Relaxed structures: Y3C2I

In Y3C2I, one C atom in 8 was replaced by N or P. All runs used one cell of 24 atoms, in which the atoms and the lattice relaxed.

Y3C2I (P-3m1), relaxed in PW91 (SIESTA):
{"group": "P-3m1", "cell": {"a": 3.735, "c": 10.457}, "sites": [["C", "2d", "1/3", "2/3", 0.3482], ["I", "1a", 0, 0, 0], ["Y", "1b", 0, 0, 0.5], ["Y", "2d", "1/3", "2/3", 0.757]]}

N substituting for C in Y3C2I (P-3m1), 1 in 8, relaxed in r2SCAN (VASP):
{"group": "P3m1", "cell": {"a": 7.447, "c": 10.363}, "sites": [["C", "1c", "2/3", "1/3", 0.3495], ["C", "3d", 0.0008, 0.5004, 0.6538], ["C", "3d", 0.166, 0.332, 0.3496], ["I", "1b", "1/3", "2/3", 0.9961], ["I", "3d", 0.333, 0.1665, 0.9989], ["N", "1a", 0, 0, 0.6572], ["Y", "1a", 0, 0, 0.242], ["Y", "1b", "1/3", "2/3", 0.4995], ["Y", "1c", "2/3", "1/3", 0.7591], ["Y", "3d", 0.0004, 0.5002, 0.2425], ["Y", "3d", 0.1661, 0.3322, 0.7559], ["Y", "3d", 0.3353, 0.1676, 0.4982]]}

N substituting for C in Y3C2I (P-3m1), 1 in 8, relaxed in PBE (Quantum ESPRESSO):
{"group": "P3m1", "cell": {"a": 7.435, "c": 10.4}, "sites": [["C", "1c", "2/3", "1/3", 0.35], ["C", "3d", 0.0007, 0.5004, 0.6529], ["C", "3d", 0.166, 0.332, 0.3502], ["I", "1b", "1/3", "2/3", 0.9955], ["I", "3d", 0.3331, 0.1666, 0.9991], ["N", "1a", 0, 0, 0.6568], ["Y", "1a", 0, 0, 0.2423], ["Y", "1b", "1/3", "2/3", 0.4996], ["Y", "1c", "2/3", "1/3", 0.7587], ["Y", "3d", 0.0004, 0.5002, 0.2428], ["Y", "3d", 0.1661, 0.3321, 0.7557], ["Y", "3d", 0.3353, 0.1677, 0.4983]]}

N substituting for C in Y3C2I (P-3m1), 1 in 8, relaxed in PW91 (SIESTA):
{"group": "P3m1", "cell": {"a": 7.438, "c": 10.425}, "sites": [["C", "1c", "2/3", "1/3", 0.3502], ["C", "3d", 0.0008, 0.5004, 0.6529], ["C", "3d", 0.166, 0.3321, 0.3504], ["I", "1b", "1/3", "2/3", 0.9951], ["I", "3d", 0.3332, 0.1666, 0.9992], ["N", "1a", 0, 0, 0.6562], ["Y", "1a", 0, 0, 0.2425], ["Y", "1b", "1/3", "2/3", 0.4995], ["Y", "1c", "2/3", "1/3", 0.7586], ["Y", "3d", 0.0004, 0.5002, 0.243], ["Y", "3d", 0.1661, 0.3322, 0.7555], ["Y", "3d", 0.3351, 0.1676, 0.4984]]}

P substituting for C in Y3C2I (P-3m1), 1 in 8, relaxed in r2SCAN (VASP):
{"group": "P3m1", "cell": {"a": 7.576, "c": 10.419}, "sites": [["C", "1c", "2/3", "1/3", 0.3487], ["C", "3d", 0.002, 0.501, 0.6552], ["C", "3d", 0.1683, 0.3366, 0.3448], ["I", "1b", "1/3", "2/3", 0.0043], ["I", "3d", 0.3328, 0.1664, 0.9993], ["P", "1a", 0, 0, 0.6468], ["Y", "1a", 0, 0, 0.2458], ["Y", "1b", "1/3", "2/3", 0.4966], ["Y", "1c", "2/3", "1/3", 0.7581], ["Y", "3d", 0.0018, 0.5009, 0.2413], ["Y", "3d", 0.179, 0.358, 0.7643], ["Y", "3d", 0.3479, 0.174, 0.4949]]}

P substituting for C in Y3C2I (P-3m1), 1 in 8, relaxed in PBE (Quantum ESPRESSO):
{"group": "P3m1", "cell": {"a": 7.562, "c": 10.451}, "sites": [["C", "1c", "2/3", "1/3", 0.3491], ["C", "3d", 0.002, 0.501, 0.6544], ["C", "3d", 0.1682, 0.3364, 0.3456], ["I", "1b", "1/3", "2/3", 0.0044], ["I", "3d", 0.3327, 0.1664, 0.9992], ["P", "1a", 0, 0, 0.6461], ["Y", "1a", 0, 0, 0.246], ["Y", "1b", "1/3", "2/3", 0.4969], ["Y", "1c", "2/3", "1/3", 0.7576], ["Y", "3d", 0.0016, 0.5008, 0.2417], ["Y", "3d", 0.1789, 0.3579, 0.7641], ["Y", "3d", 0.3478, 0.1739, 0.4949]]}

P substituting for C in Y3C2I (P-3m1), 1 in 8, relaxed in PW91 (SIESTA):
{"group": "P3m1", "cell": {"a": 7.563, "c": 10.473}, "sites": [["C", "1c", "2/3", "1/3", 0.3492], ["C", "3d", 0.002, 0.501, 0.6543], ["C", "3d", 0.1682, 0.3364, 0.3458], ["I", "1b", "1/3", "2/3", 0.0047], ["I", "3d", 0.3327, 0.1664, 0.9989], ["P", "1a", 0, 0, 0.646], ["Y", "1a", 0, 0, 0.246], ["Y", "1b", "1/3", "2/3", 0.497], ["Y", "1c", "2/3", "1/3", 0.7576], ["Y", "3d", 0.0016, 0.5008, 0.2419], ["Y", "3d", 0.1788, 0.3577, 0.7639], ["Y", "3d", 0.3476, 0.1738, 0.495]]}
